Tetragonal SrAu5Ga from first principles

The starting structure is a guess, made by putting other elements into another crystal's structure, and relaxing or resizing it with learned potentials.

We optimised the atoms and lattice with plane-wave r2SCAN in our DFT code, keeping the symmetry. For comparison we relaxed it with PBEsol (our DFT code) and the machine-learned potential PET-OMat-S.

Computing times, on virtual CPUs of a shared AMD EPYC server
Method | k-points | One run
r2SCAN (our DFT code) | 9×9×9 | 2.2 min on 1 CPU
r2SCAN (GPAW) | 9×9×9 | not given
PBEsol (our DFT code) | 9×9×9 | 84 s on 1 CPU
TASK (VASP) | 9×9×9 | not given
HSE06 (our DFT code) | 9×9×9 | 75 s on 16 CPUs
PET-OMat-S | n/a | under 1 s on 1 CPU
One run is the wall time to compute the 7-atom cell from scratch, at fixed geometry with those k-points, plus any analysis of its bands, orbitals and charges, which differs between methods.

The density of states is a broadened average over interpolated bands, and can be 20% or more from the value at the Fermi level itself.

data_SrAu5Ga
_symmetry_space_group_name_H-M 'I-4m2'
_symmetry_Int_Tables_number 119
_cell_length_a 7.229
_cell_length_b 7.229
_cell_length_c 5.312
_cell_angle_alpha 90
_cell_angle_beta 90
_cell_angle_gamma 90
loop_
_atom_site_label
_atom_site_fract_x
_atom_site_fract_y
_atom_site_fract_z
Ga1 0 0.5 0.25
Sr1 0 0 0
Au1 0.5 0 0.25
Au2 0.3057 0.3057 0

Property | Method and value
Formation energy (eV/atom) | r2SCAN gives −0.442, PBEsol gives −0.420, PET-OMat-S gives −0.434
Volume per atom (Å³) | r2SCAN gives 19.83, PBEsol gives 19.26, PET-OMat-S gives 20.43
Density of states at E_F (states/eV per atom) | r2SCAN gives 0.29, PBEsol gives 0.31
Highest phonon at Γ (cm⁻¹) | PBEsol gives 177, PET-OMat-S gives 160

It has no band gap in r2SCAN. It has none in HSE06 either.

At 0 K, PBEsol finds it unstable against strain.